Relaxed structures from a DFT study of Se on N's site in AlN (P63mc)

They can include metastable forms and reference structures, such as a clean host or a free molecule. Learned potentials proposed many of the starting structures, and made any amorphous part.

A periodic cell (Al150N149Se, charge +1), relaxed in HSE06:
300
Lattice="15.5237 0 0 -7.7618 13.4439 0 0 0 14.9044" pbc="T T T"
Al -0.004 1.791 -0.001
Al 9.316 1.791 -0.001
Al -1.556 4.48 -0.001
Al 10.869 4.48 -0.001
Al 3.104 12.551 -0.001
Al 6.209 12.551 -0.001
N 4.656 4.423 1.804
N 3.053 7.2 1.804
N 6.26 7.2 1.804
N -0.001 1.794 1.897
N 3.101 1.783 1.892
N 6.211 1.783 1.892
N 9.314 1.794 1.897
N 12.418 1.793 1.895
N -1.553 4.481 1.897
N 1.558 4.485 1.898
N 7.755 4.485 1.898
N 10.865 4.481 1.897
Al 4.656 6.274 1.947
N -3.105 7.173 1.892
N -0.011 7.173 1.892
N 9.323 7.173 1.892
N -4.655 9.86 1.896
N -1.556 9.86 1.896
N 1.544 9.866 1.892
N 4.656 9.851 1.898
N 7.768 9.866 1.892
N -6.208 12.546 1.892
N -3.105 12.545 1.896
N -0.003 12.546 1.892
N 3.105 12.548 1.897
N 6.208 12.548 1.897
Al 1.547 0.891 2.476
Al 4.656 0.89 2.477
Al 7.766 0.891 2.476
Al 10.868 0.898 2.481
Al 13.969 0.898 2.481
Al -0.001 3.585 2.483
Al 3.105 3.572 2.468
Al 6.208 3.572 2.468
Al 9.314 3.585 2.483
Al 12.418 3.583 2.481
Al -1.56 6.273 2.476
Al 1.541 6.281 2.468
Al 7.772 6.281 2.468
Al 10.873 6.273 2.476
Al -3.106 8.963 2.479
Al -0.006 8.966 2.477
Al 3.092 8.968 2.468
Al 6.22 8.969 2.468
Al 9.319 8.966 2.477
Al -4.658 11.651 2.479
Al -1.553 11.651 2.479
Al 1.549 11.659 2.476
Al 4.656 11.652 2.483
Al 7.763 11.659 2.476
Se 4.656 6.274 4.289
N 1.534 0.879 4.374
N 4.656 0.888 4.384
N 7.779 0.879 4.374
N 10.87 0.898 4.379
N 13.967 0.898 4.379
N 3.075 3.52 4.38
N 6.238 3.52 4.38
N -0.001 3.585 4.383
N 9.314 3.585 4.383
N 12.418 3.581 4.379
N -1.577 6.267 4.374
N 1.48 6.281 4.38
N 7.833 6.281 4.38
N 10.889 6.267 4.374
N -3.106 8.962 4.38
N -0.008 8.967 4.384
N 3.062 9.021 4.38
N 6.251 9.021 4.38
N 9.321 8.967 4.384
N -4.658 11.652 4.38
N -1.553 11.652 4.38
N 1.546 11.675 4.374
N 4.656 11.652 4.383
N 7.767 11.675 4.374
Al 3.074 1.735 4.969
Al 6.239 1.735 4.969
Al -0.007 1.79 4.965
Al 9.32 1.79 4.965
Al 12.418 1.793 4.966
Al -1.558 4.477 4.965
Al 1.545 4.477 4.975
Al 7.768 4.477 4.975
Al 10.871 4.477 4.965
Al -3.105 7.172 4.968
Al -0.066 7.173 4.969
Al 9.379 7.173 4.969
Al -4.649 9.864 4.968
Al -1.562 9.864 4.968
Al 1.516 9.914 4.969
Al 4.656 9.867 4.975
Al 7.796 9.914 4.969
Al -6.209 12.547 4.968
Al -3.105 12.538 4.968
Al -0.002 12.547 4.968
Al 3.105 12.555 4.965
Al 6.208 12.555 4.965
Al 4.656 4.143 5.095
Al 2.811 7.339 5.095
Al 6.502 7.339 5.095
N 0 1.791 6.863
N 3.101 1.786 6.868
N 6.212 1.786 6.868
N 9.313 1.791 6.863
N 12.418 1.793 6.864
N 4.656 4.439 6.927
N -1.554 4.482 6.863
N 1.555 4.483 6.876
N 7.758 4.483 6.876
N 10.867 4.482 6.863
N -3.105 7.172 6.865
N -0.008 7.171 6.868
N 3.067 7.192 6.927
N 6.246 7.192 6.927
N 9.321 7.171 6.868
N -4.656 9.86 6.864
N -1.555 9.86 6.864
N 1.547 9.865 6.868
N 4.656 9.855 6.876
N 7.765 9.865 6.868
N -6.208 12.547 6.865
N -3.105 12.545 6.864
N -0.003 12.547 6.865
N 3.103 12.548 6.863
N 6.21 12.548 6.863
Al 4.656 6.274 7.448
Al 1.545 0.891 7.457
Al 4.656 0.889 7.456
Al 7.768 0.891 7.457
Al 10.867 0.897 7.451
Al 13.969 0.897 7.451
Al -0.008 3.581 7.451
Al 3.081 3.565 7.496
Al 6.232 3.565 7.496
Al 9.321 3.581 7.451
Al 12.418 3.583 7.451
Al -1.561 6.271 7.457
Al 1.522 6.264 7.496
Al 7.79 6.264 7.496
Al 10.874 6.271 7.457
Al -3.105 8.964 7.454
Al -0.007 8.966 7.456
Al 3.098 8.993 7.496
Al 6.215 8.993 7.496
Al 9.32 8.967 7.456
Al -4.657 11.651 7.454
Al -1.554 11.651 7.454
Al 1.55 11.66 7.457
Al 4.656 11.66 7.451
Al 7.763 11.66 7.457
N 4.656 0.894 9.35
N 10.866 0.897 9.348
N 13.97 0.897 9.348
N -0.005 3.583 9.347
N 9.318 3.583 9.347
N 12.418 3.584 9.348
N 4.656 6.274 9.349
N -3.106 8.962 9.349
N -0.003 8.964 9.35
N 9.315 8.964 9.35
N -4.658 11.652 9.349
N -1.553 11.652 9.349
N 4.656 11.656 9.347
N 1.549 0.895 9.35
N 7.763 0.895 9.35
N 3.098 3.58 9.378
N 6.215 3.58 9.378
N -1.555 6.273 9.35
N 1.544 6.271 9.378
N 7.768 6.271 9.378
N 10.868 6.273 9.35
N 3.103 8.97 9.378
N 6.21 8.97 9.378
N 1.552 11.654 9.35
N 7.761 11.654 9.35
Al -0.004 1.791 9.937
Al 3.102 1.78 9.943
Al 6.21 1.78 9.943
Al 9.316 1.791 9.937
Al 12.418 1.793 9.935
Al -1.556 4.48 9.937
Al 1.539 4.474 9.948
Al 4.656 4.481 9.947
Al 7.774 4.474 9.948
Al 10.869 4.48 9.937
Al -3.105 7.171 9.938
Al -0.012 7.175 9.943
Al 3.104 7.17 9.947
Al 6.209 7.17 9.947
Al 9.325 7.175 9.943
Al -4.655 9.861 9.937
Al -1.556 9.861 9.937
Al 1.542 9.867 9.943
Al 4.656 9.874 9.948
Al 7.771 9.867 9.943
Al -6.209 12.547 9.938
Al -3.106 12.545 9.937
Al -0.002 12.547 9.938
Al 3.104 12.551 9.937
Al 6.209 12.551 9.937
N -0.002 1.792 11.833
N 3.104 1.782 11.833
N 6.209 1.782 11.833
N 9.315 1.792 11.833
N 12.418 1.793 11.832
N -1.555 4.481 11.833
N 1.542 4.476 11.834
N 7.771 4.476 11.834
N 10.867 4.481 11.833
N -3.105 7.171 11.833
N -0.01 7.175 11.833
N 9.322 7.175 11.833
N -4.656 9.86 11.833
N -1.555 9.86 11.833
N 1.543 9.864 11.833
N 4.656 9.87 11.834
N 7.77 9.864 11.833
N -6.209 12.547 11.833
N -3.105 12.545 11.833
N -0.002 12.547 11.833
N 3.104 12.549 11.833
N 6.209 12.549 11.833
N 4.656 4.484 11.854
N 3.107 7.169 11.854
N 6.206 7.169 11.854
Al 1.548 0.893 12.42
Al 4.656 0.89 12.421
Al 7.765 0.893 12.42
Al 10.867 0.897 12.42
Al 13.969 0.897 12.42
Al -0.008 3.581 12.424
Al 3.09 3.573 12.402
Al 6.222 3.573 12.402
Al 9.321 3.581 12.424
Al 12.418 3.584 12.42
Al -1.558 6.273 12.42
Al 1.534 6.268 12.402
Al 4.656 6.274 12.439
Al 7.778 6.268 12.402
Al 10.871 6.273 12.42
Al -3.105 8.964 12.419
Al -0.006 8.966 12.421
Al 3.1 8.98 12.402
Al 6.212 8.98 12.402
Al 9.319 8.966 12.421
Al -4.657 11.651 12.419
Al -1.554 11.651 12.419
Al 1.55 11.656 12.42
Al 4.656 11.66 12.424
Al 7.762 11.657 12.42
N 1.546 0.893 14.316
N 4.656 0.894 14.317
N 7.766 0.893 14.316
N 10.867 0.897 14.317
N 13.969 0.897 14.317
N -0.005 3.583 14.32
N 3.083 3.567 14.292
N 6.23 3.567 14.292
N 9.318 3.583 14.32
N 12.418 3.584 14.317
N -1.559 6.271 14.316
N 1.526 6.265 14.292
N 7.787 6.265 14.292
N 10.872 6.271 14.316
N -3.106 8.963 14.316
N -0.003 8.964 14.317
N 3.099 8.99 14.292
N 6.214 8.99 14.292
N 9.315 8.964 14.317
N -4.657 11.651 14.316
N -1.554 11.651 14.316
N 1.551 11.658 14.316
N 4.656 11.657 14.32
N 7.762 11.658 14.316
N 4.656 6.274 14.387
Al 4.656 4.409 14.825
Al 3.041 7.207 14.825
Al 6.272 7.207 14.825
Al 3.098 1.779 14.898
Al 6.215 1.779 14.898
Al 12.418 1.793 14.903
Al 1.545 4.478 14.896
Al 7.767 4.478 14.896
Al -3.105 7.172 14.9
Al -0.015 7.171 14.898
Al 9.328 7.171 14.898
Al -4.655 9.861 14.902
Al -1.556 9.86 14.902
Al 1.543 9.871 14.898
Al 4.656 9.866 14.896
Al 7.769 9.871 14.898
Al -6.209 12.547 14.9
Al -3.105 12.545 14.902
Al -0.002 12.547 14.9

A periodic cell (Al150N149Se, net moment 1 μB), relaxed in HSE06:
300
Lattice="15.5237 0 0 -7.7618 13.4439 0 0 0 14.9044" pbc="T T T"
Al -0.004 1.792 0.001
Al 9.317 1.79 0.005
Al 12.418 1.793 0.004
Al -1.554 4.484 0.004
Al 10.87 4.48 0.005
Al -3.101 7.171 0.001
Al -4.656 9.86 -0.001
Al -3.105 12.546 -0.001
Al 0.001 12.544 0.001
Al 3.101 12.548 0.004
Al 6.208 12.551 0.001
N 4.658 4.431 1.814
N 3.057 7.198 1.789
N 6.253 7.194 1.814
N -0.002 1.792 1.897
N 3.103 1.782 1.891
N 6.212 1.783 1.896
N 9.315 1.792 1.902
N 12.418 1.793 1.901
N -1.55 4.487 1.903
N 1.559 4.47 1.873
N 7.757 4.484 1.901
N 10.867 4.481 1.902
N -3.1 7.173 1.897
N -0.008 7.176 1.871
N 9.324 7.172 1.896
N -4.659 9.861 1.895
N -1.57 9.869 1.872
N 1.544 9.862 1.871
N 4.67 9.859 1.873
N 7.77 9.866 1.891
N -6.209 12.547 1.892
N -3.108 12.548 1.895
N 0 12.542 1.897
N 3.101 12.543 1.903
N 6.209 12.55 1.897
Al 4.649 6.279 2.022
Al 1.547 0.893 2.478
Al 4.656 0.891 2.481
Al 7.767 0.886 2.482
Al 10.867 0.892 2.488
Al 13.969 0.897 2.485
Al 0.003 3.587 2.484
Al 3.102 3.574 2.468
Al 6.208 3.575 2.472
Al 9.316 3.584 2.488
Al 12.423 3.587 2.488
Al -1.542 6.284 2.498
Al 1.542 6.27 2.454
Al 7.77 6.28 2.472
Al 10.879 6.274 2.482
Al -3.105 8.966 2.48
Al -0.018 8.973 2.458
Al 3.103 8.974 2.454
Al 6.218 8.97 2.468
Al 9.318 8.966 2.481
Al 1.549 11.637 2.498
Al 4.657 11.648 2.484
Al -4.658 11.652 2.481
Al -1.555 11.65 2.48
Al 7.762 11.658 2.478
N 1.475 6.213 4.324
N -0.076 9.007 4.329
N 3.118 9.06 4.324
N 1.535 0.879 4.376
N 4.656 0.889 4.385
N 7.779 0.875 4.379
N 10.868 0.892 4.384
N 13.968 0.898 4.382
N 3.081 3.51 4.378
N 6.237 3.526 4.381
N -0.005 3.572 4.383
N 9.316 3.584 4.387
N 12.424 3.586 4.384
N -1.545 6.291 4.395
Se 4.565 6.327 4.35
N 7.827 6.279 4.381
N 10.894 6.269 4.379
N -3.123 8.967 4.379
N 6.262 9.02 4.378
N 9.32 8.967 4.385
N 1.542 11.636 4.395
N -4.662 11.654 4.382
N -1.565 11.665 4.379
N 4.666 11.662 4.383
N 7.768 11.675 4.376
Al 3.077 1.737 4.971
Al 6.237 1.737 4.97
Al -0.009 1.79 4.967
Al 9.32 1.786 4.967
Al 12.418 1.793 4.967
Al -1.545 4.496 4.966
Al 1.546 4.471 4.964
Al 7.768 4.478 4.977
Al 10.875 4.479 4.967
Al -3.088 7.176 4.97
Al 0.021 7.23 4.998
Al 9.376 7.174 4.97
Al 1.511 9.811 4.998
Al -4.655 9.865 4.97
Al -1.58 9.875 4.96
Al 4.663 9.869 4.964
Al 7.796 9.91 4.971
Al -6.21 12.548 4.97
Al -3.109 12.543 4.97
Al 0.004 12.53 4.97
Al 3.096 12.534 4.966
Al 6.208 12.557 4.967
Al 4.654 4.172 5.085
Al 6.475 7.327 5.086
Al 2.638 7.439 5.151
N -0.001 1.791 6.867
N 3.1 1.785 6.872
N 6.211 1.786 6.869
N 9.313 1.793 6.867
N 12.418 1.793 6.865
N 4.661 4.433 6.928
N -1.558 4.478 6.868
N 1.554 4.484 6.874
N 7.76 4.482 6.878
N 10.866 4.482 6.867
N -3.114 7.173 6.87
N -0.037 7.16 6.917
N 6.253 7.19 6.928
N 9.321 7.172 6.869
N -4.658 9.862 6.868
N -1.558 9.862 6.863
N 1.543 9.896 6.917
N 4.656 9.856 6.874
N 7.766 9.867 6.872
N -6.21 12.548 6.867
N -3.108 12.547 6.868
N 6.211 12.549 6.867
N -0.007 12.554 6.87
N 3.105 12.554 6.868
N 3.089 7.179 6.976
Al -0.007 3.586 7.449
Al 4.653 11.657 7.449
Al 1.545 0.892 7.458
Al 4.656 0.891 7.457
Al 7.765 0.893 7.457
Al 10.869 0.898 7.451
Al 13.968 0.898 7.452
Al 3.081 3.57 7.49
Al 6.231 3.564 7.494
Al 9.321 3.581 7.454
Al 12.418 3.582 7.451
Al -1.574 6.266 7.466
Al 1.523 6.274 7.498
Al 4.662 6.271 7.452
Al 7.791 6.266 7.494
Al 10.871 6.272 7.457
Al -3.104 8.964 7.453
Al -0.001 8.963 7.459
Al 3.09 8.988 7.498
Al 6.21 8.991 7.49
Al 9.318 8.966 7.457
Al -4.658 11.652 7.455
Al -1.553 11.65 7.453
Al 1.548 11.674 7.466
Al 7.762 11.66 7.458
N 10.867 0.9 9.35
N 13.969 0.898 9.35
N -0.006 3.582 9.348
N 12.416 3.583 9.35
N 4.657 11.659 9.348
N 1.549 0.895 9.352
N 4.657 0.896 9.352
N 7.763 0.899 9.353
N 3.099 3.58 9.376
N 6.218 3.578 9.378
N 9.318 3.583 9.351
N -1.568 6.266 9.364
N 1.541 6.267 9.386
N 4.668 6.268 9.359
N 7.772 6.27 9.378
N 10.864 6.272 9.353
N -3.108 8.963 9.351
N -0.007 8.967 9.359
N 3.105 8.976 9.386
N 6.211 8.971 9.376
N 9.314 8.963 9.352
N -4.66 11.653 9.351
N -1.554 11.654 9.351
N 1.551 11.669 9.364
N 7.761 11.655 9.352
Al -0.004 1.792 9.936
Al 3.102 1.782 9.942
Al 6.211 1.782 9.945
Al 9.316 1.791 9.939
Al 12.417 1.793 9.938
Al -1.559 4.477 9.939
Al 1.539 4.474 9.947
Al 4.659 4.479 9.945
Al 7.773 4.475 9.95
Al 10.869 4.48 9.939
Al -3.11 7.171 9.941
Al -0.017 7.173 9.935
Al 3.106 7.169 9.931
Al 6.212 7.17 9.945
Al 9.324 7.174 9.945
Al -4.656 9.861 9.937
Al -1.557 9.862 9.937
Al 1.541 9.872 9.935
Al 4.657 9.874 9.947
Al 7.77 9.866 9.942
Al -6.21 12.548 9.939
Al -3.106 12.546 9.937
Al -0.003 12.552 9.941
Al 3.105 12.555 9.939
Al 6.208 12.552 9.936
N -0.002 1.79 11.833
N 3.104 1.782 11.832
N 6.209 1.784 11.836
N 9.315 1.792 11.837
N 12.418 1.793 11.836
N -1.556 4.478 11.835
N 1.543 4.472 11.833
N 4.658 4.48 11.849
N 7.771 4.476 11.837
N 10.867 4.481 11.837
N -3.11 7.172 11.835
N -0.012 7.174 11.828
N 3.108 7.168 11.841
N 6.211 7.17 11.849
N 9.322 7.175 11.836
N -4.658 9.861 11.832
N -1.56 9.863 11.833
N 1.543 9.867 11.828
N 4.661 9.872 11.833
N 7.77 9.865 11.832
N -6.21 12.548 11.834
N -3.108 12.547 11.832
N -0.004 12.551 11.835
N 3.106 12.553 11.835
N 6.21 12.551 11.833
Al 1.548 0.894 12.42
Al 4.656 0.891 12.422
Al 7.764 0.893 12.425
Al 10.867 0.897 12.425
Al 13.969 0.897 12.422
Al -0.009 3.581 12.422
Al 3.094 3.574 12.401
Al 6.221 3.575 12.407
Al 9.321 3.581 12.427
Al 12.419 3.584 12.425
Al -1.559 6.273 12.416
Al 1.537 6.27 12.392
Al 4.657 6.274 12.425
Al 7.776 6.269 12.407
Al 10.87 6.273 12.425
Al -3.108 8.963 12.418
Al -0.006 8.966 12.411
Al 3.1 8.978 12.392
Al 6.214 8.978 12.401
Al 9.318 8.966 12.422
Al -4.658 11.652 12.419
Al -1.555 11.654 12.418
Al 1.55 11.657 12.416
Al 4.657 11.661 12.422
Al 7.762 11.656 12.42
N 1.547 0.894 14.316
N 4.657 0.895 14.317
N 7.766 0.893 14.321
N 10.867 0.897 14.322
N 13.969 0.898 14.318
N -0.008 3.581 14.315
N 3.09 3.568 14.289
N 6.228 3.569 14.297
N 9.319 3.582 14.324
N 12.419 3.584 14.322
N -1.56 6.271 14.309
N 1.529 6.264 14.28
N 7.785 6.265 14.297
N 10.871 6.271 14.321
N -3.11 8.961 14.312
N -0.006 8.966 14.304
N 3.102 8.988 14.28
N 6.217 8.984 14.289
N 9.315 8.964 14.317
N -4.658 11.652 14.316
N -1.554 11.657 14.311
N 1.551 11.659 14.309
N 4.656 11.661 14.315
N 7.761 11.657 14.316
N 4.66 6.272 14.358
Al 4.657 4.424 14.832
Al 3.052 7.201 14.819
Al 6.259 7.199 14.832
Al 3.099 1.783 14.899
Al 6.214 1.781 14.902
Al 1.547 4.476 14.884
Al 7.767 4.478 14.9
Al -0.012 7.172 14.888
Al 9.327 7.172 14.902
Al -1.559 9.863 14.89
Al 1.545 9.868 14.888
Al 4.659 9.866 14.884
Al 7.768 9.869 14.899
Al -6.21 12.548 14.902

A periodic cell (Al150N149Se, charge +1), relaxed in DD-r2SCAN (23.6% exact exchange):
300
Lattice="15.468 0 0 -7.734 13.3956 0 0 0 14.8518" pbc="T T T"
Al -0.004 1.784 0
Al 9.283 1.784 0
Al 12.374 1.786 -0.001
Al -1.551 4.464 0
Al 10.83 4.464 0
Al -4.638 9.825 -0.001
Al -1.55 9.825 -0.001
Al -3.094 12.5 -0.001
Al 3.093 12.506 0
Al 6.187 12.506 0
N 4.64 4.406 1.798
N 3.042 7.174 1.798
N 6.237 7.174 1.798
N -0.001 1.787 1.891
N 3.09 1.776 1.886
N 6.189 1.776 1.886
N 9.281 1.787 1.891
N 12.374 1.786 1.889
N -1.547 4.464 1.891
N 1.553 4.469 1.892
N 7.727 4.469 1.892
N 10.826 4.464 1.891
Al 4.64 6.251 1.938
N -3.094 7.147 1.886
N -0.011 7.147 1.886
N 9.29 7.147 1.886
N -4.639 9.825 1.89
N -1.55 9.825 1.89
N 1.539 9.831 1.886
N 4.64 9.816 1.892
N 7.741 9.831 1.886
N -6.186 12.501 1.886
N -3.094 12.5 1.89
N -0.003 12.501 1.886
N 3.094 12.503 1.891
N 6.186 12.503 1.891
Al 1.541 0.887 2.468
Al 4.64 0.887 2.47
Al 7.738 0.887 2.468
Al 10.829 0.894 2.474
Al 13.918 0.894 2.474
Al -0.001 3.572 2.475
Al 3.094 3.559 2.46
Al 6.186 3.559 2.46
Al 9.28 3.572 2.475
Al 12.374 3.57 2.474
Al -1.555 6.25 2.468
Al 10.834 6.25 2.468
Al 1.535 6.259 2.46
Al 7.745 6.259 2.46
Al -3.094 8.931 2.472
Al -0.006 8.934 2.47
Al 3.081 8.937 2.46
Al 6.198 8.937 2.46
Al 9.286 8.934 2.47
Al -4.641 11.61 2.472
Al -1.548 11.61 2.472
Al 1.544 11.617 2.468
Al 4.64 11.61 2.475
Al 7.736 11.617 2.468
Se 4.64 6.251 4.273
N 1.529 0.876 4.36
N 4.64 0.884 4.369
N 7.751 0.876 4.36
N 10.831 0.895 4.365
N 13.917 0.895 4.365
N 3.064 3.507 4.366
N 6.215 3.507 4.366
N -0.001 3.572 4.368
N 9.281 3.572 4.368
N 12.374 3.568 4.365
N -1.571 6.245 4.36
N 10.85 6.245 4.36
N 1.475 6.259 4.366
N 7.804 6.259 4.366
N -3.094 8.93 4.365
N -0.008 8.935 4.369
N 9.288 8.935 4.369
N 3.051 8.988 4.366
N 6.229 8.988 4.366
N -4.641 11.61 4.365
N -1.547 11.61 4.365
N 1.54 11.633 4.36
N 4.64 11.61 4.368
N 7.739 11.633 4.36
Al -0.007 1.784 4.948
Al 9.287 1.784 4.948
Al 12.374 1.786 4.95
Al -1.553 4.461 4.948
Al 10.832 4.461 4.948
Al 3.094 12.509 4.948
Al 6.185 12.509 4.948
Al 3.063 1.729 4.952
Al 6.216 1.729 4.952
Al 1.539 4.461 4.958
Al 7.74 4.461 4.958
Al -3.094 7.146 4.951
Al -0.065 7.147 4.952
Al 9.345 7.147 4.952
Al -4.632 9.828 4.951
Al -1.556 9.828 4.951
Al 4.64 9.832 4.958
Al 1.511 9.878 4.952
Al 7.768 9.878 4.952
Al -6.186 12.502 4.951
Al -3.094 12.493 4.951
Al -0.002 12.502 4.951
Al 4.64 4.131 5.077
Al 2.803 7.312 5.077
Al 6.476 7.312 5.077
N 0 1.785 6.84
N 3.09 1.779 6.845
N 6.19 1.779 6.845
N 9.28 1.785 6.84
N 12.374 1.786 6.841
N -1.548 4.466 6.84
N 10.828 4.466 6.84
N -3.094 7.146 6.842
N -0.008 7.145 6.845
N 9.288 7.145 6.845
N -4.639 9.825 6.841
N -1.55 9.825 6.841
N 1.542 9.83 6.845
N 7.738 9.83 6.845
N -6.186 12.502 6.842
N -3.094 12.5 6.841
N -0.002 12.502 6.842
N 3.092 12.503 6.84
N 6.188 12.503 6.84
N 4.64 4.423 6.902
N 1.549 4.467 6.852
N 7.73 4.467 6.852
N 3.056 7.166 6.902
N 6.223 7.166 6.902
N 4.64 9.82 6.852
Al 1.54 0.887 7.432
Al 4.64 0.885 7.431
Al 7.74 0.887 7.432
Al 10.828 0.894 7.426
Al 13.919 0.894 7.426
Al -0.008 3.568 7.426
Al 9.287 3.568 7.426
Al 12.374 3.57 7.426
Al -1.556 6.249 7.432
Al 10.835 6.249 7.432
Al 4.64 6.251 7.425
Al -3.094 8.931 7.429
Al -0.007 8.934 7.431
Al 9.287 8.934 7.431
Al -4.64 11.609 7.429
Al -1.548 11.609 7.429
Al 1.544 11.618 7.432
Al 4.64 11.618 7.426
Al 7.735 11.618 7.432
Al 3.07 3.552 7.47
Al 6.209 3.552 7.47
Al 1.517 6.242 7.47
Al 7.762 6.242 7.47
Al 3.087 8.96 7.47
Al 6.192 8.96 7.47
N 1.544 0.892 9.318
N 4.64 0.891 9.318
N 7.736 0.892 9.318
N 10.827 0.893 9.316
N 13.92 0.893 9.316
N -0.005 3.57 9.315
N 3.087 3.568 9.345
N 6.192 3.568 9.345
N 9.284 3.57 9.315
N 12.374 3.572 9.316
N -1.55 6.25 9.318
N 1.539 6.249 9.345
N 7.74 6.249 9.345
N 10.829 6.25 9.318
N 4.64 6.251 9.318
N -3.094 8.93 9.317
N -0.002 8.932 9.318
N 3.092 8.938 9.345
N 6.188 8.938 9.345
N 9.282 8.932 9.318
N -4.641 11.61 9.317
N -1.547 11.61 9.317
N 1.546 11.612 9.318
N 4.64 11.614 9.315
N 7.733 11.612 9.318
Al -0.004 1.784 9.903
Al 3.091 1.774 9.909
Al 6.188 1.774 9.909
Al 9.283 1.784 9.903
Al 12.374 1.786 9.902
Al -1.55 4.464 9.903
Al 1.534 4.458 9.914
Al 4.64 4.465 9.914
Al 7.746 4.458 9.914
Al 10.83 4.464 9.903
Al -3.094 7.145 9.904
Al -0.012 7.149 9.909
Al 3.093 7.144 9.914
Al 6.187 7.144 9.914
Al 9.292 7.149 9.909
Al -4.638 9.825 9.903
Al -1.55 9.825 9.903
Al 1.536 9.831 9.909
Al 4.64 9.838 9.914
Al 7.743 9.831 9.909
Al -6.187 12.502 9.904
Al -3.094 12.5 9.903
Al -0.002 12.502 9.904
Al 3.093 12.506 9.903
Al 6.186 12.506 9.903
N -0.002 1.785 11.793
N 3.093 1.776 11.792
N 6.187 1.776 11.792
N 9.281 1.785 11.793
N 12.374 1.786 11.792
N -1.549 4.465 11.793
N 1.537 4.46 11.793
N 4.64 4.468 11.813
N 7.743 4.46 11.793
N 10.828 4.465 11.793
N -3.094 7.146 11.792
N -0.009 7.149 11.792
N 3.096 7.143 11.813
N 6.184 7.143 11.813
N 9.289 7.149 11.792
N -4.639 9.825 11.792
N -1.549 9.825 11.792
N 1.538 9.829 11.792
N 4.64 9.834 11.793
N 7.742 9.829 11.792
N -6.187 12.502 11.792
N -3.094 12.5 11.792
N -0.002 12.502 11.792
N 3.093 12.504 11.793
N 6.187 12.504 11.793
Al 1.542 0.889 12.377
Al 4.64 0.887 12.378
Al 7.737 0.889 12.377
Al 10.828 0.894 12.378
Al 13.919 0.894 12.378
Al -0.008 3.568 12.381
Al 3.079 3.56 12.36
Al 6.2 3.56 12.36
Al 9.288 3.568 12.381
Al 12.374 3.571 12.378
Al -1.552 6.25 12.377
Al 1.529 6.245 12.36
Al 7.75 6.245 12.36
Al 10.832 6.25 12.377
Al 4.64 6.251 12.396
Al -3.094 8.931 12.377
Al -0.006 8.934 12.378
Al 3.089 8.948 12.36
Al 6.19 8.948 12.36
Al 9.285 8.934 12.378
Al -4.64 11.609 12.377
Al -1.548 11.609 12.377
Al 1.545 11.615 12.377
Al 4.64 11.618 12.381
Al 7.735 11.615 12.377
N 3.072 3.554 14.242
N 6.207 3.554 14.243
N 1.52 6.242 14.242
N 7.759 6.242 14.242
N 3.088 8.957 14.242
N 6.192 8.957 14.242
N 1.541 0.889 14.266
N 4.64 0.891 14.267
N 7.738 0.889 14.266
N 10.828 0.894 14.268
N 13.919 0.894 14.268
N -0.005 3.57 14.271
N 9.285 3.57 14.271
N 12.374 3.571 14.268
N -1.553 6.249 14.266
N 10.833 6.249 14.266
N 4.64 6.251 14.339
N -3.094 8.931 14.267
N -0.003 8.932 14.267
N 9.282 8.932 14.267
N -4.641 11.609 14.267
N -1.548 11.609 14.267
N 1.546 11.616 14.266
N 4.64 11.615 14.271
N 7.734 11.616 14.266
Al 3.087 1.773 14.846
Al 6.193 1.773 14.846
Al 4.64 4.392 14.775
Al 1.54 4.462 14.844
Al 7.74 4.462 14.844
Al -3.094 7.146 14.849
Al -0.015 7.146 14.846
Al 9.295 7.146 14.846
Al 3.03 7.181 14.775
Al 6.25 7.181 14.775
Al 1.538 9.836 14.846
Al 4.64 9.831 14.844
Al 7.742 9.836 14.846
Al -6.187 12.502 14.849
Al -0.002 12.502 14.849
